Relaxed structures: F-43m CdS(100) on I4/mmm Ba4Sb2O(001)

8 cells of CdS(100) on 5 of Ba4Sb2O(001), with [001] along [2-10]; the film is strained by +0.1% and +0.1% in the plane and −0.2% along its normal. The learned potential PET-MAD placed the film on the substrate, for up to three pairs of terminations. DFT then relaxed up to 6 Å on each side of the interface, with the rest of the substrate held and the rest of the film rigid, and the same atoms of each slab alone.

The interface (60 Ba, 64 Cd, 15 O, 64 S and 30 Sb atoms), relaxed in r2SCAN+rVV10:
233
Lattice="5.2513 10.5025 0 -10.5025 5.2513 0 0 0 61.44" pbc="T T F"
Ba 0 0.003 6.652
Ba -5.252 5.254 6.652
Ba 0 5.254 6.652
Ba -5.252 10.506 6.652
Ba 0 10.506 6.652
Sb -2.625 2.626 7.219
Sb -7.876 7.878 7.219
Sb -2.625 7.878 7.219
Sb 2.627 7.878 7.219
Sb -2.625 13.129 7.219
O -10.497 5.254 9.288
O -5.246 5.254 9.288
O 0.006 5.254 9.288
O -5.246 10.505 9.288
O 0.005 10.505 9.288
Ba -5.249 2.629 9.639
Ba 0.003 2.629 9.639
Ba -7.879 5.251 9.636
Ba -2.628 5.251 9.636
Ba 2.623 5.251 9.636
Ba -5.249 7.88 9.639
Ba 0.003 7.88 9.639
Ba -2.628 10.502 9.636
Ba 2.623 10.502 9.636
Ba -5.249 13.131 9.639
Sb -2.626 2.626 12.273
Sb -7.877 7.877 12.273
Sb -2.626 7.877 12.273
Sb 2.626 7.877 12.273
Sb -2.626 13.128 12.273
Ba 0 0 12.873
Ba -5.251 5.251 12.873
Ba 0 5.251 12.873
Ba -5.251 10.502 12.873
Ba 0 10.502 12.873
Ba -2.626 2.626 15.772
Ba -7.877 7.877 15.772
Ba -2.626 7.877 15.772
Ba 2.626 7.877 15.772
Ba -2.626 13.128 15.772
Sb 0 0 16.372
Sb -5.251 5.251 16.372
Sb 0 5.251 16.372
Sb -5.251 10.502 16.372
Sb 0 10.502 16.372
Ba -5.251 2.626 18.88
O -2.626 2.626 18.88
Ba 0 2.626 18.88
Ba -7.877 5.251 18.88
Ba -2.626 5.251 18.88
Ba 2.626 5.251 18.88
O -7.877 7.877 18.88
Ba -5.251 7.877 18.88
O -2.626 7.877 18.88
Ba 0 7.877 18.88
O 2.626 7.877 18.88
Ba -2.626 10.502 18.88
Ba 2.626 10.502 18.88
Ba -5.251 13.128 18.88
O -2.626 13.128 18.88
Sb 0 0 21.389
Sb -5.251 5.251 21.389
Sb 0 5.251 21.389
Sb -5.251 10.502 21.389
Sb 0 10.502 21.389
Ba -2.626 2.626 21.988
Ba -7.877 7.877 21.988
Ba -2.626 7.877 21.988
Ba 2.626 7.877 21.988
Ba -2.626 13.128 21.988
Ba 0 0 24.888
Ba -5.251 5.251 24.888
Ba 0 5.251 24.888
Ba -5.251 10.502 24.888
Ba 0 10.502 24.888
Sb -2.626 2.626 25.488
Sb -7.877 7.877 25.488
Sb -2.626 7.877 25.488
Sb 2.626 7.877 25.488
Sb -2.626 13.128 25.488
O 0.014 5.303 27.515
O -5.213 5.242 27.613
O -0.028 10.45 27.57
O -5.275 10.494 27.6
Ba -7.812 5.267 27.878
Ba -2.627 10.479 27.949
Ba 2.609 10.513 27.898
Ba -5.248 13.097 27.895
Ba 0.033 13.088 27.867
Ba -0.044 2.73 27.983
Ba -2.623 5.226 28.044
Ba 2.606 5.245 27.954
Ba -5.233 7.875 27.959
Ba -0.024 7.861 27.975
O -10.455 5.273 28.092
Sb -2.695 2.493 30.36
Sb -2.654 13.115 30.371
Sb -7.748 7.812 30.452
Sb 2.728 7.907 30.492
Sb -2.683 7.988 30.55
Ba -10.377 5.449 30.834
Ba -5.255 4.628 31.544
Ba -5.478 10.548 31.625
Ba 0.355 10.644 31.646
Ba 0.022 6.414 32.524
Cd 1.519 3.214 32.783
Cd -3.804 7.429 32.996
Cd 3.493 8.764 33.017
Cd -2.369 12.637 33.02
S -0.775 3.547 33.895
S 0.021 12.866 33.949
S -5.003 15.228 33.945
S -5.954 6.445 33.981
S -7.598 10.325 33.988
S 1.305 8.89 34.208
S -3.965 11.242 34.268
S -1.924 7.481 34.584
Cd -0.316 1.542 35.414
Cd -5.626 4.418 35.508
Cd -6.902 8.328 35.498
Cd 2.226 6.9 35.643
Cd 0.929 11.038 35.566
Cd -4.326 13.413 35.614
Cd -1.564 5.21 35.67
Cd -2.904 9.486 35.752
S -3.649 4.857 37.036
S -8.857 7.514 36.95
S 2.98 11.497 36.975
S -2.309 14.111 36.984
S 0.32 6.188 37.102
S -4.971 8.833 37.07
S -0.92 10.211 37.097
S -6.293 12.782 37.06
Cd -2.962 2.934 38.49
Cd 0.976 4.247 38.49
Cd -8.214 5.56 38.49
Cd -4.275 6.873 38.49
Cd -0.337 8.186 38.49
Cd 3.602 9.498 38.49
Cd -5.588 10.811 38.49
Cd -1.649 12.124 38.49
S -0.993 3.591 39.953
S -6.244 6.217 39.953
S -2.306 7.529 39.953
S 1.633 8.842 39.953
S -7.557 10.155 39.953
S -3.619 11.468 39.953
S 0.32 12.781 39.953
S -4.931 15.406 39.953
Cd -0.337 1.622 41.416
Cd -5.588 4.247 41.416
Cd -1.65 5.56 41.416
Cd 2.289 6.873 41.416
Cd -6.901 8.186 41.416
Cd -2.962 9.498 41.416
Cd 0.976 10.811 41.416
Cd -4.275 13.437 41.416
S -3.619 4.904 42.878
S 0.32 6.216 42.878
S -8.87 7.529 42.878
S -4.932 8.842 42.878
S -0.993 10.155 42.878
S 2.945 11.468 42.878
S -6.244 12.781 42.878
S -2.306 14.093 42.878
Cd -2.962 2.934 44.34
Cd 0.976 4.247 44.34
Cd -8.214 5.56 44.34
Cd -4.275 6.873 44.34
Cd -0.337 8.186 44.34
Cd 3.602 9.498 44.34
Cd -5.588 10.811 44.34
Cd -1.649 12.124 44.34
S -0.993 3.591 45.803
S -6.244 6.217 45.803
S -2.306 7.529 45.803
S 1.633 8.842 45.803
S -7.557 10.155 45.803
S -3.619 11.468 45.803
S 0.32 12.781 45.803
S -4.931 15.406 45.803
Cd -0.337 1.622 47.265
Cd -5.588 4.247 47.265
Cd -1.65 5.56 47.265
Cd 2.289 6.873 47.265
Cd -6.901 8.186 47.265
Cd -2.962 9.498 47.265
Cd 0.976 10.811 47.265
Cd -4.275 13.437 47.265
S -3.619 4.904 48.728
S 0.32 6.216 48.728
S -8.87 7.529 48.728
S -4.932 8.842 48.728
S -0.993 10.155 48.728
S 2.945 11.468 48.728
S -6.244 12.781 48.728
S -2.306 14.093 48.728
Cd -2.962 2.934 50.19
Cd 0.976 4.247 50.19
Cd -8.214 5.56 50.19
Cd -4.275 6.873 50.19
Cd -0.337 8.186 50.19
Cd 3.602 9.498 50.19
Cd -5.588 10.811 50.19
Cd -1.649 12.124 50.19
S -1.007 3.591 51.634
S -6.258 6.216 51.634
S -2.295 7.536 51.636
S 1.619 8.842 51.634
S -7.546 10.161 51.636
S -3.633 11.467 51.634
S 0.331 12.787 51.636
S -4.92 15.413 51.636
Cd -0.343 1.624 53.115
Cd -5.594 4.25 53.115
Cd -1.648 5.562 53.118
Cd 2.283 6.875 53.115
Cd -6.899 8.187 53.118
Cd -2.969 9.501 53.115
Cd 0.978 10.813 53.118
Cd -4.273 13.438 53.118
S -3.703 5.147 54.598
S 0.395 5.986 54.608
S -8.955 7.773 54.598
S -4.856 8.611 54.608
S -1.078 10.399 54.598
S 3.021 11.237 54.608
S -6.329 13.024 54.598
S -2.231 13.863 54.608
Cd -2.96 2.945 54.798
Cd -8.211 5.571 54.798
Cd -0.334 8.196 54.798
Cd -5.585 10.822 54.798

The strained slab of F-43m CdS(100) alone (64 Cd and 64 S atoms), relaxed in r2SCAN+rVV10:
128
Lattice="5.2513 10.5025 0 -10.5025 5.2513 0 0 0 34.56" pbc="T T F"
Cd 0.986 4.24 6.82
Cd -4.264 6.866 6.82
Cd 3.612 9.49 6.82
Cd -1.638 12.117 6.82
S -4.686 2.353 7.021
S -1.221 3.507 7.02
S -9.938 4.978 7.02
S -6.472 6.133 7.02
S -2.059 7.604 7.02
S 1.404 8.758 7.019
S -7.311 10.229 7.02
S -3.847 11.384 7.019
Cd -0.332 1.615 8.506
Cd -5.583 4.241 8.506
Cd -1.645 5.554 8.506
Cd 2.294 6.867 8.506
Cd -6.896 8.179 8.506
Cd -2.957 9.493 8.505
Cd 0.98 10.805 8.506
Cd -4.271 13.43 8.506
S -3.619 4.912 9.987
S 0.327 6.201 9.986
S -8.87 7.538 9.987
S -4.924 8.826 9.987
S -0.994 10.163 9.987
S 2.953 11.452 9.987
S -6.245 12.789 9.987
S -2.298 14.078 9.987
Cd -2.959 2.931 11.432
Cd 0.98 4.244 11.432
Cd -8.21 5.556 11.432
Cd -4.272 6.869 11.432
Cd -0.333 8.182 11.432
Cd 3.605 9.495 11.432
Cd -5.584 10.807 11.432
Cd -1.646 12.12 11.432
S -0.989 3.587 12.895
S -6.241 6.213 12.895
S -2.302 7.526 12.895
S 1.636 8.838 12.895
S -7.554 10.151 12.895
S -3.615 11.464 12.895
S 0.323 12.777 12.895
S -4.928 15.402 12.895
Cd -0.333 1.618 14.357
Cd -5.584 4.244 14.357
Cd -1.646 5.556 14.357
Cd 2.293 6.869 14.357
Cd -6.897 8.182 14.357
Cd -2.959 9.495 14.357
Cd 0.98 10.807 14.357
Cd -4.271 13.433 14.357
S -3.615 4.9 15.82
S 0.323 6.213 15.82
S -8.866 7.526 15.82
S -4.928 8.838 15.82
S -0.989 10.151 15.82
S 2.949 11.464 15.82
S -6.241 12.777 15.82
S -2.302 14.09 15.82
Cd -2.959 2.931 17.282
Cd 0.98 4.244 17.282
Cd -8.21 5.556 17.282
Cd -4.272 6.869 17.282
Cd -0.333 8.182 17.282
Cd 3.605 9.495 17.282
Cd -5.584 10.807 17.282
Cd -1.646 12.12 17.282
S -0.989 3.587 18.745
S -6.241 6.213 18.745
S -2.302 7.526 18.745
S 1.636 8.838 18.745
S -7.554 10.151 18.745
S -3.615 11.464 18.745
S 0.323 12.777 18.745
S -4.928 15.402 18.745
Cd -0.333 1.618 20.207
Cd -5.584 4.244 20.207
Cd -1.646 5.556 20.207
Cd 2.293 6.869 20.207
Cd -6.897 8.182 20.207
Cd -2.959 9.495 20.207
Cd 0.98 10.807 20.207
Cd -4.271 13.433 20.207
S -3.615 4.9 21.67
S 0.323 6.213 21.67
S -8.866 7.526 21.67
S -4.928 8.838 21.67
S -0.989 10.151 21.67
S 2.949 11.464 21.67
S -6.241 12.777 21.67
S -2.302 14.09 21.67
Cd -2.959 2.931 23.132
Cd 0.98 4.244 23.132
Cd -8.21 5.556 23.132
Cd -4.272 6.869 23.132
Cd -0.333 8.182 23.132
Cd 3.605 9.495 23.132
Cd -5.584 10.807 23.132
Cd -1.646 12.12 23.132
S -1.004 3.587 24.576
S -6.255 6.212 24.576
S -2.291 7.532 24.578
S 1.622 8.838 24.576
S -7.543 10.158 24.578
S -3.629 11.464 24.576
S 0.334 12.783 24.578
S -4.917 15.409 24.578
Cd -0.34 1.62 26.057
Cd -5.591 4.246 26.057
Cd -1.644 5.558 26.06
Cd 2.286 6.872 26.057
Cd -6.895 8.183 26.06
Cd -2.965 9.497 26.057
Cd 0.982 10.809 26.06
Cd -4.27 13.435 26.06
S -3.7 5.144 27.54
S -8.951 7.769 27.54
S -1.074 10.395 27.54
S -6.325 13.021 27.54
S 0.399 5.982 27.55
S -4.853 8.608 27.55
S 3.024 11.233 27.55
S -2.227 13.859 27.55
Cd -2.956 2.941 27.74
Cd -8.207 5.567 27.74
Cd -0.331 8.193 27.74
Cd -5.582 10.818 27.74

The interface (60 Ba, 64 Cd, 15 O, 64 S and 30 Sb atoms), relaxed in r2SCAN+rVV10:
233
Lattice="5.2513 10.5025 0 -10.5025 5.2513 0 0 0 64.8" pbc="T T F"
Ba 0 0.003 6.785
Ba -5.252 5.254 6.785
Ba 0 5.254 6.785
Ba -5.252 10.506 6.785
Ba 0 10.506 6.785
Sb -2.625 2.626 7.351
Sb -7.876 7.878 7.351
Sb -2.625 7.878 7.351
Sb 2.627 7.878 7.351
Sb -2.625 13.129 7.351
O -10.497 5.254 9.42
O -5.246 5.254 9.42
O 0.006 5.254 9.42
O -5.246 10.505 9.42
O 0.005 10.505 9.42
Ba -5.249 2.629 9.771
Ba 0.003 2.629 9.771
Ba -7.879 5.251 9.769
Ba -2.628 5.251 9.769
Ba 2.623 5.251 9.769
Ba -5.249 7.88 9.771
Ba 0.003 7.88 9.771
Ba -2.628 10.502 9.769
Ba 2.623 10.502 9.769
Ba -5.249 13.131 9.771
Sb -2.626 2.626 12.406
Sb -7.877 7.877 12.406
Sb -2.626 7.877 12.406
Sb 2.626 7.877 12.406
Sb -2.626 13.128 12.406
Ba 0 0 13.005
Ba -5.251 5.251 13.005
Ba 0 5.251 13.005
Ba -5.251 10.502 13.005
Ba 0 10.502 13.005
Ba -2.626 2.626 15.905
Ba -7.877 7.877 15.905
Ba -2.626 7.877 15.905
Ba 2.626 7.877 15.905
Ba -2.626 13.128 15.905
Sb 0 0 16.505
Sb -5.251 5.251 16.505
Sb 0 5.251 16.505
Sb -5.251 10.502 16.505
Sb 0 10.502 16.505
Ba -5.251 2.626 19.013
O -2.626 2.626 19.013
Ba 0 2.626 19.013
Ba -7.877 5.251 19.013
Ba -2.626 5.251 19.013
Ba 2.626 5.251 19.013
O -7.877 7.877 19.013
Ba -5.251 7.877 19.013
O -2.626 7.877 19.013
Ba 0 7.877 19.013
O 2.626 7.877 19.013
Ba -2.626 10.502 19.013
Ba 2.626 10.502 19.013
Ba -5.251 13.128 19.013
O -2.626 13.128 19.013
Sb 0 0 21.521
Sb -5.251 5.251 21.521
Sb 0 5.251 21.521
Sb -5.251 10.502 21.521
Sb 0 10.502 21.521
Ba -2.626 2.626 22.121
Ba -7.877 7.877 22.121
Ba -2.626 7.877 22.121
Ba 2.626 7.877 22.121
Ba -2.626 13.128 22.121
Ba 0 0 25.02
Ba -5.251 5.251 25.02
Ba 0 5.251 25.02
Ba -5.251 10.502 25.02
Ba 0 10.502 25.02
Sb -2.626 2.626 25.62
Sb -7.877 7.877 25.62
Sb -2.626 7.877 25.62
Sb 2.626 7.877 25.62
Sb -2.626 13.128 25.62
O 0.007 0.014 27.748
O 0.009 5.246 27.768
O -5.264 5.254 27.757
O -5.254 10.487 27.788
Ba 0.009 2.648 28.135
Ba -5.263 2.666 28.132
Ba -7.9 5.264 28.109
Ba -2.629 5.253 28.111
Ba -5.264 7.849 28.13
Ba 0.016 7.836 28.132
Ba -7.859 10.488 28.117
Ba -2.666 10.478 28.145
Ba 2.679 10.524 28.148
Ba -5.249 13.129 28.114
O 0.007 10.5 28.477
Sb -2.616 2.707 30.648
Sb -2.643 7.803 30.647
Sb 2.681 7.869 30.602
Sb -2.664 13.134 30.598
Sb -7.885 7.87 30.721
Ba 0.017 10.496 31.09
Ba -5.343 5.183 31.593
Ba -10.457 5.331 31.645
Ba 0.037 5.325 31.576
Ba -5.268 10.413 31.551
S -1.539 1.071 34.132
S -6.986 4.13 34.09
S 1.415 6.535 34.128
S -3.897 9.54 34.17
Cd -1.978 2.801 35.786
Cd -3.551 7.79 35.817
Cd -1.01 13.073 35.82
Cd 1.698 4.899 35.903
Cd -7.248 5.753 35.885
Cd 0.688 8.073 35.865
Cd 4.376 10.128 35.969
Cd -4.663 10.983 35.966
S -4.109 2.692 37.167
S -0.224 3.95 37.219
S -5.323 6.666 37.227
S -1.44 7.931 37.215
S -9.303 5.334 37.309
S 2.432 9.221 37.295
S -6.734 10.544 37.307
S -2.724 11.92 37.286
Cd -4.712 4.649 38.737
Cd -0.821 5.955 38.746
Cd -2.084 9.903 38.748
Cd 1.788 11.249 38.743
Cd 0.516 2.057 38.777
Cd 3.149 7.286 38.785
Cd -6.055 8.567 38.779
Cd -3.437 13.847 38.785
S -1.457 1.375 40.204
S -6.708 4 40.204
S -2.77 5.313 40.204
S 1.169 6.626 40.204
S -8.021 7.939 40.204
S -4.083 9.252 40.204
S -0.144 10.565 40.204
S -5.396 13.19 40.204
Cd -2.113 3.344 41.666
Cd 1.825 4.657 41.666
Cd -7.365 5.97 41.666
Cd -3.426 7.282 41.666
Cd 0.512 8.595 41.666
Cd 4.451 9.908 41.666
Cd -4.739 11.221 41.666
Cd -0.801 12.534 41.666
S -4.083 2.688 43.129
S -0.144 4 43.129
S -9.334 5.313 43.129
S -5.396 6.626 43.129
S -1.457 7.939 43.129
S 2.481 9.252 43.129
S -6.708 10.565 43.129
S -2.77 11.877 43.129
Cd 0.512 2.031 44.591
Cd -4.739 4.657 44.591
Cd -0.801 5.97 44.591
Cd 3.138 7.282 44.591
Cd -6.052 8.595 44.591
Cd -2.113 9.908 44.591
Cd 1.825 11.221 44.591
Cd -3.426 13.846 44.591
S -1.457 1.375 46.053
S -6.708 4 46.053
S -2.77 5.313 46.053
S 1.169 6.626 46.053
S -8.021 7.939 46.053
S -4.083 9.252 46.053
S -0.144 10.565 46.053
S -5.396 13.19 46.053
Cd -2.113 3.344 47.516
Cd 1.825 4.657 47.516
Cd -7.365 5.97 47.516
Cd -3.426 7.282 47.516
Cd 0.512 8.595 47.516
Cd 4.451 9.908 47.516
Cd -4.739 11.221 47.516
Cd -0.801 12.534 47.516
S -4.083 2.688 48.978
S -0.144 4 48.978
S -9.334 5.313 48.978
S -5.396 6.626 48.978
S -1.457 7.939 48.978
S 2.481 9.252 48.978
S -6.708 10.565 48.978
S -2.77 11.877 48.978
Cd 0.512 2.031 50.441
Cd -4.739 4.657 50.441
Cd -0.801 5.97 50.441
Cd 3.138 7.282 50.441
Cd -6.052 8.595 50.441
Cd -2.113 9.908 50.441
Cd 1.825 11.221 50.441
Cd -3.426 13.846 50.441
S -1.457 1.375 51.903
S -6.708 4 51.903
S -2.77 5.313 51.903
S 1.169 6.626 51.903
S -8.021 7.939 51.903
S -4.083 9.252 51.903
S -0.144 10.565 51.903
S -5.396 13.19 51.903
Cd -2.106 3.322 53.359
Cd 1.82 4.675 53.353
Cd -7.357 5.948 53.359
Cd -3.431 7.301 53.353
Cd 0.52 8.573 53.359
Cd 4.446 9.927 53.353
Cd -4.732 11.199 53.359
Cd -0.806 12.552 53.353
S -4.089 2.698 54.825
S -0.144 4.008 54.825
S -9.34 5.324 54.825
S -5.395 6.633 54.825
S -1.463 7.95 54.825
S 2.482 9.259 54.825
S -6.715 10.575 54.825
S -2.77 11.885 54.825
Cd 0.951 2.193 56.233
Cd -4.301 4.818 56.233
Cd -1.252 5.836 56.219
Cd 3.576 7.444 56.233
Cd -6.503 8.462 56.219
Cd -1.675 10.07 56.233
Cd 1.374 11.087 56.219
Cd -3.878 13.713 56.219
S -2.748 5.264 57.981
S -7.999 7.89 57.981
S -0.122 10.515 57.981
S -5.374 13.141 57.981

The strained slab of F-43m CdS(100) alone (64 Cd and 64 S atoms), relaxed in r2SCAN+rVV10:
128
Lattice="5.2513 10.5025 0 -10.5025 5.2513 0 0 0 38.4" pbc="T T F"
S -1.626 1.311 7.279
S -6.877 3.937 7.279
S 0.999 6.562 7.279
S -4.251 9.188 7.279
Cd -1.918 2.909 9.019
Cd 1.727 5.113 9.022
Cd -7.17 5.535 9.019
Cd -3.524 7.739 9.022
Cd 0.707 8.16 9.019
Cd 4.353 10.365 9.022
Cd -4.544 10.786 9.019
Cd -0.898 12.99 9.022
S -4.062 2.7 10.425
S -0.12 3.998 10.422
S -9.313 5.326 10.425
S -5.372 6.624 10.421
S -1.436 7.952 10.425
S 2.505 9.249 10.422
S -6.688 10.577 10.425
S -2.746 11.875 10.422
Cd 0.526 2.036 11.898
Cd -4.725 4.662 11.898
Cd -0.823 5.958 11.886
Cd 3.152 7.287 11.898
Cd -6.074 8.584 11.885
Cd -2.099 9.913 11.898
Cd 1.803 11.21 11.885
Cd -3.448 13.835 11.886
S -1.458 1.373 13.344
S -6.71 3.998 13.344
S -2.771 5.311 13.344
S 1.167 6.624 13.344
S -8.022 7.937 13.344
S -4.084 9.25 13.344
S -0.146 10.562 13.344
S -5.397 13.188 13.344
Cd -2.115 3.342 14.806
Cd 1.824 4.655 14.806
Cd -7.366 5.968 14.806
Cd -3.428 7.28 14.806
Cd 0.511 8.593 14.806
Cd 4.449 9.906 14.806
Cd -4.74 11.219 14.806
Cd -0.802 12.532 14.806
S -4.084 2.686 16.269
S -0.146 3.998 16.269
S -9.335 5.311 16.269
S -5.397 6.624 16.269
S -1.458 7.937 16.269
S 2.48 9.25 16.269
S -6.71 10.562 16.269
S -2.771 11.875 16.269
Cd 0.511 2.029 17.731
Cd -4.74 4.655 17.731
Cd -0.802 5.968 17.731
Cd 3.136 7.28 17.731
Cd -6.053 8.593 17.731
Cd -2.115 9.906 17.731
Cd 1.824 11.219 17.731
Cd -3.428 13.845 17.731
S -1.458 1.373 19.194
S -6.71 3.998 19.194
S -2.771 5.311 19.194
S 1.167 6.624 19.194
S -8.022 7.937 19.194
S -4.084 9.25 19.194
S -0.146 10.562 19.194
S -5.397 13.188 19.194
Cd -2.115 3.342 20.656
Cd 1.824 4.655 20.656
Cd -7.366 5.968 20.656
Cd -3.428 7.28 20.656
Cd 0.511 8.593 20.656
Cd 4.449 9.906 20.656
Cd -4.74 11.219 20.656
Cd -0.802 12.532 20.656
S -4.084 2.686 22.119
S -0.146 3.998 22.119
S -9.335 5.311 22.119
S -5.397 6.624 22.119
S -1.458 7.937 22.119
S 2.48 9.25 22.119
S -6.71 10.562 22.119
S -2.771 11.875 22.119
Cd 0.511 2.029 23.581
Cd -4.74 4.655 23.581
Cd -0.802 5.968 23.581
Cd 3.136 7.28 23.581
Cd -6.053 8.593 23.581
Cd -2.115 9.906 23.581
Cd 1.824 11.219 23.581
Cd -3.428 13.845 23.581
S -1.458 1.373 25.044
S -6.71 3.998 25.044
S -2.771 5.311 25.044
S 1.167 6.624 25.044
S -8.022 7.937 25.044
S -4.084 9.25 25.044
S -0.146 10.562 25.044
S -5.397 13.188 25.044
Cd -2.107 3.32 26.499
Cd 1.819 4.673 26.493
Cd -7.359 5.946 26.499
Cd -3.433 7.299 26.493
Cd 0.518 8.572 26.499
Cd 4.444 9.925 26.493
Cd -4.733 11.197 26.499
Cd -0.807 12.55 26.493
S -4.09 2.696 27.965
S -0.145 4.006 27.965
S -9.342 5.322 27.965
S -5.397 6.631 27.965
S -1.465 7.948 27.965
S 2.48 9.257 27.965
S -6.716 10.573 27.965
S -2.771 11.883 27.965
Cd 0.949 2.191 29.373
Cd -4.302 4.816 29.373
Cd -1.253 5.834 29.359
Cd 3.575 7.442 29.373
Cd -6.505 8.46 29.359
Cd -1.676 10.068 29.373
Cd 1.372 11.085 29.359
Cd -3.879 13.711 29.359
S -2.749 5.262 31.121
S -8.001 7.888 31.121
S -0.124 10.513 31.121
S -5.375 13.139 31.121
